Relaxed structures: I4/mmm Sr4P2O(001) on P2/c InNbO4(11-1)

4 cells of Sr4P2O(001) on 2 of InNbO4(11-1), with [1-10] along [101]; the film is strained by +4.0% and −0.5% in the plane and −0.7% along its normal. The learned potential PET-MAD placed the film on the substrate, for up to three pairs of terminations. DFT then relaxed up to 6 Å on each side of the interface, with the rest of the substrate held and the rest of the film rigid, and the same atoms of each slab alone.

The interface (24 In, 24 Nb, 108 O, 24 P and 48 Sr atoms), relaxed in r2SCAN+rVV10:
228
Lattice="7.0076 0 0 -0.4238 13.5831 0 0 0 53.76" pbc="T T F"
O 1.975 0.881 6.607
O 5.267 7.673 6.607
O 4.653 0.945 6.723
O 0.938 7.737 6.723
O 0.054 2.971 6.84
O 3.346 9.763 6.84
In 5.079 2.922 7.435
O 3.008 3.462 7.412
O 5.282 5.137 7.429
In 1.363 9.713 7.435
O 6.3 10.253 7.412
O 1.566 11.928 7.429
Nb 6.755 6.6 7.563
Nb 3.039 13.391 7.563
Nb 1.466 2.264 7.723
Nb 4.758 9.056 7.723
In 3.286 5.564 7.973
In 6.577 12.356 7.973
O 1.164 5.489 8.302
O 4.456 12.281 8.302
O 0.148 0.765 8.629
O 3.44 7.556 8.629
O 2.968 0.903 8.957
O 6.26 7.694 8.957
O 5.294 2.723 9.546
O 1.578 9.514 9.546
O 1.073 2.823 9.67
O 4.365 9.614 9.67
O 3.444 4.837 9.997
O -0.272 11.629 9.997
Nb 6.754 1.394 10.457
In 1.346 4.743 10.469
Nb 3.039 8.186 10.457
In 4.638 11.535 10.469
O 6.276 5.279 10.608
O 2.56 12.071 10.608
O 5.327 0.169 10.75
O 1.611 6.96 10.75
Nb 4.884 4.047 10.938
Nb 1.168 10.839 10.938
In 3.247 0.681 10.999
In 6.54 7.473 10.999
O 1.132 0.583 11.447
O 4.424 7.375 11.447
O 3.445 2.637 11.696
O -0.271 9.429 11.696
O 6.268 2.737 11.858
O 2.553 9.528 11.858
O 1.587 4.571 12.596
O 4.879 11.362 12.596
O 4.411 4.67 12.758
O 0.695 11.462 12.758
O 6.732 6.735 13.015
O 3.017 13.527 13.015
Nb 2.999 3.241 13.526
In 4.645 6.62 13.537
Nb 6.291 10.033 13.526
In 0.929 13.412 13.537
O 6.273 0.347 13.669
O 2.557 7.138 13.669
O 1.583 2.036 13.817
O 4.874 8.828 13.817
In 6.503 2.554 13.949
In 2.787 9.346 13.949
Nb 1.141 5.933 13.96
Nb 4.433 12.725 13.96
O 4.415 2.439 14.471
O 0.699 9.231 14.471
O 6.737 4.504 14.728
O 3.021 11.296 14.728
O 2.553 4.604 14.89
O 5.845 11.395 14.89
O 4.879 6.438 15.628
O 1.163 13.229 15.628
O 0.695 6.537 15.79
O 3.987 13.329 15.79
O 6.732 1.811 16.047
O 3.017 8.602 16.047
In 4.645 1.696 16.569
Nb 6.291 5.108 16.558
In 0.929 8.487 16.569
Nb 2.575 11.899 16.558
O 2.557 2.213 16.701
O 5.849 9.005 16.701
O 4.875 3.903 16.849
O 1.159 10.694 16.849
Nb 1.141 1.008 16.992
In 2.787 4.421 16.981
Nb 4.433 7.8 16.992
In 6.079 11.212 16.981
O 0.699 4.306 17.503
O 3.991 11.097 17.503
O 3.021 6.371 17.76
O 6.313 13.162 17.76
O 5.845 6.47 17.922
O 2.129 13.262 17.922
O 4.864 1.49 18.655
O 1.148 8.338 18.665
O 0.707 1.606 18.809
O 3.97 8.433 18.808
O 3.076 3.646 19.106
O 6.314 10.492 19.118
In 0.974 3.546 19.513
Nb 6.246 0.258 19.595
Nb 2.564 6.942 19.572
O 5.878 4.044 19.742
In 4.249 10.33 19.737
O 2.163 10.9 19.861
In 2.43 13.084 19.941
O 1.142 5.725 20.027
In 6.006 6.239 20.024
O 4.479 12.533 20.013
Nb 4.48 2.861 20.148
Nb 0.71 9.673 20.055
O 3.941 6.239 20.52
O 0.362 13.019 20.463
O 6.255 8.235 20.739
O 3.112 1.354 20.854
O 5.866 1.537 20.923
O 2.122 8.328 20.925
O 1.213 3.176 21.562
O 4.489 10.098 21.869
O 0.265 10.26 21.907
O 4.009 3.518 21.956
O 6.256 5.59 22.077
In 0.407 12.305 22.386
Nb 5.781 8.633 22.598
Nb 2.707 1.949 22.703
Nb 0.684 4.572 22.703
O 2.524 12.034 22.819
In 2.345 7.853 22.895
O 1.233 0.719 23.105
O 2.057 5.774 23.263
O 4.445 7.354 23.252
O 0.326 8.081 23.421
In 4.405 5.026 23.528
O 5.599 12.468 23.486
Nb 3.955 11.167 23.637
O 4.203 1.317 23.688
O 2.146 3.199 23.973
O 6.545 3.99 24.033
O 2.828 9.544 24.03
O 5.472 9.809 24.149
In 6.336 0.924 24.206
Sr 0.713 10.256 24.894
Sr 4.233 8.294 25.695
Sr 3.392 1.891 25.855
Sr 0.612 4.972 25.934
P 4.021 5.01 26.206
P 3.541 11.673 26.19
P 0.226 1.55 26.48
P 0.288 8.073 26.725
Sr 1.746 13.248 28.356
Sr 5.248 13.281 28.401
O 3.824 1.493 28.463
Sr 5.58 3.178 28.504
Sr 5.503 9.958 28.543
O 0.371 4.827 28.614
Sr 2.09 6.598 28.585
Sr 5.598 6.58 28.648
Sr 1.94 9.94 28.581
O 3.788 8.269 28.704
Sr 2.053 3.122 28.8
O 0.101 11.662 28.856
P 0.429 1.46 30.664
P 3.827 4.855 30.664
P 0.217 8.251 30.664
P 3.615 11.647 30.664
Sr 3.93 1.46 31.305
Sr 0.32 4.855 31.305
Sr 3.718 8.251 31.305
Sr 0.108 11.647 31.305
Sr 0.425 1.459 33.682
Sr 3.823 4.855 33.682
Sr 0.213 8.251 33.682
Sr 3.611 11.646 33.682
P 3.928 1.459 34.324
P 0.319 4.855 34.324
P 3.716 8.25 34.324
P 0.107 11.646 34.324
O 0.427 1.461 36.453
Sr 2.126 3.157 36.452
Sr 5.63 3.158 36.453
O 3.825 4.856 36.453
Sr 2.02 6.553 36.453
Sr 5.524 6.553 36.452
O 0.215 8.252 36.453
Sr 1.914 9.949 36.452
Sr 5.418 9.949 36.453
O 3.613 11.648 36.453
Sr 1.808 13.345 36.453
Sr 5.312 13.345 36.452
P 3.933 1.46 38.583
P 0.323 4.855 38.583
P 3.721 8.251 38.583
P 0.111 11.647 38.583
Sr 0.426 1.46 39.225
Sr 3.824 4.855 39.225
Sr 0.214 8.251 39.225
Sr 3.612 11.647 39.225
Sr 3.929 1.459 41.601
Sr 0.319 4.855 41.601
Sr 3.717 8.251 41.601
Sr 0.107 11.646 41.601
P 0.424 1.459 42.243
P 3.822 4.855 42.243
P 0.213 8.25 42.243
P 3.611 11.646 42.243
Sr 2.125 3.158 44.438
Sr 5.631 3.155 44.411
Sr 2.022 6.551 44.411
Sr 5.523 6.553 44.438
Sr 1.913 9.949 44.438
Sr 5.419 9.947 44.411
Sr 1.81 13.343 44.411
Sr 5.311 13.345 44.438
O 3.931 1.458 44.533
O 0.321 4.854 44.533
O 3.719 8.25 44.533
O 0.11 11.646 44.533
P 0.431 1.448 46.546
P 3.829 4.844 46.546
P 0.219 8.239 46.546
P 3.617 11.635 46.546
Sr 3.924 1.476 47.105
Sr 0.315 4.872 47.105
Sr 3.713 8.268 47.105
Sr 0.103 11.664 47.105

The strained slab of I4/mmm Sr4P2O(001) alone (12 O, 24 P and 48 Sr atoms), relaxed in r2SCAN+rVV10:
84
Lattice="7.0076 0 0 -0.4238 13.5831 0 0 0 34.56" pbc="T T F"
Sr 3.69 1.525 6.661
Sr 0.533 4.805 6.662
Sr 3.476 8.319 6.662
Sr 0.32 11.6 6.663
P 0.524 1.494 7.189
P 3.708 4.861 7.211
P 0.311 8.289 7.189
P 3.497 11.653 7.211
O 3.914 1.48 9.196
O 0.31 4.871 9.193
Sr 5.587 6.653 9.2
O 3.702 8.272 9.195
O 0.098 11.663 9.196
Sr 5.375 13.444 9.202
Sr 5.522 3.266 9.266
Sr 5.311 10.057 9.266
Sr 2.042 3.109 9.394
Sr 2.084 6.499 9.381
Sr 1.831 9.902 9.394
Sr 1.872 13.291 9.381
P 0.41 1.466 11.494
P 3.808 4.862 11.494
P 0.198 8.257 11.494
P 3.596 11.653 11.494
Sr 3.911 1.466 12.136
Sr 0.301 4.862 12.136
Sr 3.699 8.257 12.136
Sr 0.09 11.653 12.136
Sr 0.406 1.465 14.512
Sr 3.804 4.861 14.512
Sr 0.195 8.257 14.512
Sr 3.592 11.652 14.512
P 3.91 1.465 15.154
P 0.3 4.861 15.154
P 3.698 8.257 15.154
P 0.088 11.652 15.154
O 0.408 1.467 17.283
Sr 2.107 3.163 17.282
Sr 5.611 3.164 17.284
O 3.806 4.863 17.283
Sr 2.001 6.56 17.284
Sr 5.505 6.559 17.282
O 0.196 8.258 17.283
Sr 1.895 9.955 17.282
Sr 5.399 9.955 17.284
O 3.594 11.654 17.283
Sr 1.789 13.351 17.284
Sr 5.293 13.351 17.282
P 3.914 1.466 19.413
P 0.304 4.862 19.413
P 3.702 8.257 19.413
P 0.093 11.653 19.413
Sr 0.407 1.466 20.055
Sr 3.805 4.862 20.055
Sr 0.196 8.257 20.055
Sr 3.593 11.653 20.055
Sr 3.91 1.465 22.431
Sr 0.301 4.861 22.431
Sr 3.698 8.257 22.431
Sr 0.089 11.652 22.431
P 0.406 1.465 23.073
P 3.804 4.861 23.073
P 0.194 8.257 23.073
P 3.592 11.652 23.073
Sr 5.613 3.162 25.242
Sr 2.003 6.558 25.242
Sr 5.401 9.953 25.242
Sr 1.791 13.349 25.242
Sr 2.106 3.164 25.268
Sr 5.504 6.56 25.268
Sr 1.894 9.955 25.268
Sr 5.292 13.351 25.268
O 3.913 1.465 25.363
O 0.303 4.861 25.363
O 3.701 8.256 25.363
O 0.091 11.652 25.363
P 0.413 1.454 27.376
P 3.81 4.85 27.376
P 0.201 8.245 27.376
P 3.598 11.641 27.376
Sr 3.906 1.483 27.935
Sr 0.296 4.878 27.935
Sr 3.694 8.274 27.935
Sr 0.084 11.67 27.935
